Relaxed surfaces of V2Rh5Si (Pbam)

Miller indices refer to the conventional cell with roughly a = 5.3 Å, b = 10.3 Å, c = 3.9 Å. A slab's termination, or an adsorbate's site, needn't be the most stable one. Unless it was free, the lattice is the bulk crystal's, which may come from another functional.

A (201) slab (60 Rh, 12 Si and 24 V atoms), relaxed in r2SCAN:
96
Lattice="9.417 0 0 0 10.3338 0 0 0 26.1949" pbc="T T F"
Rh 1.878 7.617 7.349
Rh 6.587 7.884 7.349
V 4.146 6.597 7.358
V 8.854 8.904 7.358
Rh 8.785 6.242 7.461
Rh 4.076 9.259 7.461
Si 6.218 0.022 7.702
Si 1.509 5.145 7.702
Rh 6.261 5.202 7.726
Rh 1.552 10.298 7.726
V 3.702 1.467 7.93
V 8.41 3.699 7.93
Rh 8.42 1.055 7.973
Rh 6.09 2.453 7.957
Rh 1.381 2.713 7.957
Rh 3.712 4.112 7.973
V 7.356 6.629 9.364
V 2.648 8.871 9.364
Rh 5.028 7.645 9.5
Rh 0.319 7.855 9.5
Rh 2.619 6.259 9.584
Rh 7.327 9.241 9.584
Si 4.811 5.178 9.821
Si 0.102 10.323 9.821
Rh 0.088 5.188 9.883
Rh 4.797 10.313 9.883
V 6.909 1.511 10.019
V 2.2 3.656 10.019
Rh 2.281 1.051 10.159
Rh 9.314 2.447 10.165
Rh 4.605 2.719 10.165
Rh 6.989 4.116 10.159
Rh 5.866 6.263 11.736
V 1.205 6.641 11.696
Rh 8.258 7.632 11.694
Rh 3.549 7.869 11.694
V 5.914 8.86 11.696
Rh 1.157 9.238 11.736
Rh 8.052 0.02 11.976
Rh 3.343 5.147 11.976
Si 8.02 5.175 12.048
Si 3.312 10.326 12.048
Rh 5.489 1.088 12.271
V 0.766 1.466 12.343
Rh 3.11 2.482 12.33
Rh 7.819 2.684 12.33
V 5.475 3.701 12.343
Rh 0.781 4.079 12.271
Rh 9.082 6.255 13.924
V 4.388 6.633 13.851
Rh 2.044 7.649 13.865
Rh 6.753 7.851 13.865
V 9.097 8.868 13.851
Rh 4.374 9.245 13.924
Si 6.551 0.008 14.146
Si 1.843 5.159 14.146
Rh 6.52 5.187 14.219
Rh 1.811 10.314 14.219
Rh 8.706 1.096 14.459
V 3.949 1.474 14.499
Rh 6.313 2.465 14.5
Rh 1.605 2.702 14.5
V 8.658 3.693 14.499
Rh 3.997 4.071 14.459
Rh 2.874 6.218 16.035
Rh 5.258 7.614 16.03
Rh 0.55 7.887 16.03
Rh 7.582 9.283 16.035
V 7.663 6.678 16.176
V 2.954 8.823 16.176
Rh 5.066 0.021 16.311
Rh 0.358 5.146 16.311
Si 0.344 0.011 16.374
Si 5.052 5.155 16.374
Rh 2.536 1.092 16.61
Rh 7.245 4.075 16.61
Rh 0.127 2.479 16.695
Rh 4.836 2.688 16.695
V 7.216 1.462 16.83
V 2.507 3.705 16.83
Rh 6.151 6.221 18.222
Rh 8.482 7.62 18.238
Rh 3.774 7.881 18.238
Rh 1.443 9.28 18.222
V 1.452 6.634 18.265
V 6.161 8.866 18.265
Rh 8.311 0.035 18.469
Rh 3.602 5.132 18.469
Si 8.354 5.189 18.493
Si 3.645 10.312 18.493
Rh 5.786 1.074 18.734
Rh 1.078 4.093 18.734
V 1.009 1.43 18.837
Rh 3.276 2.45 18.846
Rh 7.984 2.717 18.846
V 5.717 3.737 18.837

A (041) slab (60 Rh, 12 Si and 24 V atoms), relaxed in r2SCAN:
96
Lattice="5.3066 0 0 0 18.678 0 0 0 25.689" pbc="T T F"
V 0.897 0.823 7.387
Rh 0.998 5.434 7.44
V 1.756 10.162 7.387
Rh 1.655 14.773 7.44
Rh 4.966 3.044 7.464
V 3.652 5.274 7.54
Rh 2.659 7.743 7.497
Si 5.274 7.662 7.489
Rh 2.994 12.383 7.464
V 4.308 14.613 7.54
Si 2.686 17.001 7.489
Rh 5.301 17.082 7.497
Rh 2.29 3.04 7.589
Rh 0.364 12.379 7.589
Rh 3.555 0.563 7.714
Rh 4.405 9.902 7.714
V 0.886 3.967 9.351
V 1.767 13.306 9.351
Rh 1.013 8.709 9.495
Rh 1.64 18.048 9.495
Si 2.578 1.629 9.603
Rh 4.916 6.374 9.583
V 3.574 8.444 9.616
Si 0.075 10.968 9.603
Rh 3.044 15.713 9.583
V 4.386 17.783 9.616
Rh 5.216 1.572 9.698
Rh 2.744 10.911 9.698
Rh 2.234 6.205 9.756
Rh 0.42 15.544 9.756
Rh 3.636 3.828 9.858
Rh 4.324 13.167 9.858
Rh 3.117 0.281 11.614
Rh 1.639 2.628 11.601
V 0.914 7.283 11.634
Rh 4.843 9.62 11.614
Rh 1.014 11.967 11.601
V 1.739 16.622 11.634
Rh 0.015 4.853 11.802
Si 2.611 4.859 11.77
Si 0.042 14.198 11.77
Rh 2.639 14.192 11.802
Rh 0.458 0.09 11.904
V 4.391 2.459 11.937
Rh 3.652 7.061 11.941
Rh 2.196 9.429 11.904
V 3.569 11.798 11.937
Rh 4.308 16.4 11.941
Rh 1.655 5.899 13.748
Rh 0.998 15.238 13.748
V 1.738 1.163 13.752
Rh 3.111 3.532 13.785
V 0.915 10.502 13.752
Rh 4.849 12.871 13.785
Si 2.695 8.102 13.92
Rh 5.292 8.108 13.886
Rh 2.667 17.447 13.886
Si 5.264 17.441 13.92
Rh 4.293 0.994 14.088
Rh 0.463 3.341 14.075
V 4.392 5.678 14.055
Rh 3.667 10.333 14.088
Rh 2.19 12.68 14.075
V 3.568 15.017 14.055
Rh 1.671 9.133 15.831
Rh 0.982 18.472 15.831
Rh 3.073 6.756 15.933
Rh 4.887 16.095 15.933
Rh 2.563 2.05 15.992
Rh 0.091 11.389 15.992
Si 5.231 1.992 16.086
V 1.733 4.516 16.074
Rh 0.39 6.587 16.106
Si 2.729 11.331 16.086
V 0.921 13.855 16.074
Rh 2.263 15.926 16.106
Rh 4.293 4.252 16.194
Rh 3.666 13.591 16.194
V 4.421 8.993 16.338
V 3.539 18.332 16.338
Rh 0.902 3.058 17.975
Rh 1.752 12.397 17.975
Rh 4.943 0.582 18.1
V 1.654 7.688 18.148
Rh 3.017 9.921 18.1
V 1 17.027 18.148
Rh 2.313 0.577 18.225
Rh 2.647 5.218 18.192
Si 0.033 5.299 18.2
Rh 4.308 7.526 18.249
Rh 0.34 9.916 18.225
Rh 0.006 14.557 18.192
Si 2.621 14.638 18.2
Rh 3.652 16.865 18.249
V 3.551 2.799 18.302
V 4.409 12.138 18.302

A (010) slab (20 Rh, 4 Si and 8 V atoms), relaxed in r2SCAN with the first 16 atoms held:
32
Lattice="5.3066 0 0 0 7.7795 0 0 0 23.8234" pbc="T T F"
V 0.918 0 9.899
V 0.918 3.89 9.899
Rh 3.63 0 10.306
Rh 3.63 3.89 10.306
Rh 0 1.945 11.377
Si 2.653 1.945 11.377
Rh 0 5.835 11.377
Si 2.653 5.835 11.377
Rh 1.676 0 12.447
Rh 1.676 3.89 12.447
V 4.389 0 12.854
V 4.389 3.89 12.854
Rh 3.056 1.945 13.84
Rh 3.056 5.835 13.84
Rh 0.402 1.945 14.08
Rh 0.402 5.835 14.08
Rh 1.069 0 7.547
Rh 1.069 3.89 7.547
V 3.668 0 7.756
V 3.668 3.89 7.756
Rh 4.956 1.945 8.631
Rh 4.956 5.835 8.631
Rh 2.3 1.945 8.855
Rh 2.3 5.835 8.855
V 1.69 0 15.311
V 1.69 3.89 15.311
Rh 4.311 0 15.439
Rh 4.311 3.89 15.439
Rh 2.456 1.945 16.491
Si 5.284 1.945 16.45
Rh 2.456 5.835 16.491
Si 5.284 5.835 16.45

A (100) slab (40 Rh, 8 Si and 16 V atoms), relaxed in r2SCAN:
64
Lattice="7.7795 0 0 0 10.3338 0 0 0 24.4739" pbc="T T F"
V 0 1.441 7.545
V 3.89 1.441 7.545
Rh 0 4.113 7.543
Rh 3.89 4.113 7.543
Rh 1.945 7.647 7.898
Rh 5.835 7.647 7.898
Si 1.945 5.202 8.347
Si 5.835 5.202 8.347
Rh 1.945 2.55 8.549
Rh 5.835 2.55 8.549
Rh 1.945 10.28 8.495
Rh 5.835 10.28 8.495
V 0 8.813 8.95
V 3.89 8.813 8.95
Rh 0 6.342 9.31
Rh 3.89 6.342 9.31
V 0 3.685 9.937
V 3.89 3.685 9.937
Rh 0 1.079 10.036
Rh 3.89 1.079 10.036
Rh 1.945 7.882 10.507
Rh 5.835 7.882 10.507
Rh 1.945 5.175 10.885
Rh 5.835 5.175 10.885
Si 1.945 0.016 10.999
Si 5.835 0.016 10.999
Rh 1.945 2.519 11.323
Rh 5.835 2.519 11.323
V 0 6.669 11.807
V 3.89 6.669 11.807
Rh 0 9.257 11.907
Rh 3.89 9.257 11.907
Rh 0 4.09 12.567
Rh 3.89 4.09 12.567
V 0 1.502 12.667
V 3.89 1.502 12.667
Rh 1.945 7.686 13.151
Rh 5.835 7.686 13.151
Si 1.945 5.183 13.475
Si 5.835 5.183 13.475
Rh 1.945 0.008 13.589
Rh 5.835 0.008 13.589
Rh 1.945 2.715 13.967
Rh 5.835 2.715 13.967
Rh 0 6.246 14.437
Rh 3.89 6.246 14.437
V 0 8.852 14.537
V 3.89 8.852 14.537
Rh 0 1.175 15.164
Rh 3.89 1.175 15.164
V 0 3.646 15.524
V 3.89 3.646 15.524
Rh 1.945 7.717 15.925
Rh 5.835 7.717 15.925
Rh 1.945 5.114 15.979
Rh 5.835 5.114 15.979
Si 1.945 0.035 16.127
Si 5.835 0.035 16.127
Rh 1.945 2.48 16.576
Rh 5.835 2.48 16.576
V 0 6.608 16.929
V 3.89 6.608 16.929
Rh 0 9.28 16.931
Rh 3.89 9.28 16.931
